Relaxed crystal structures

LiSr2Zn (Amm2), relaxed in r2SCAN:
{"group": "Amm2", "cell": {"a": 4.747, "b": 4.68, "c": 12.512}, "sites": [["Li", "2a", 0, 0, 0], ["Sr", "2a", 0, 0, 0.3025], ["Sr", "2b", 0.5, 0, 0.5899], ["Zn", "2b", 0.5, 0, 0.8828]]}

SrZn3Ga (I-4m2), relaxed in r2SCAN:
{"group": "I-4m2", "cell": {"a": 4.313, "c": 10.787}, "sites": [["Sr", "2a", 0, 0, 0], ["Zn", "4e", 0, 0, 0.3809], ["Zn", "2c", 0, 0.5, 0.25], ["Ga", "2d", 0, 0.5, 0.75]]}
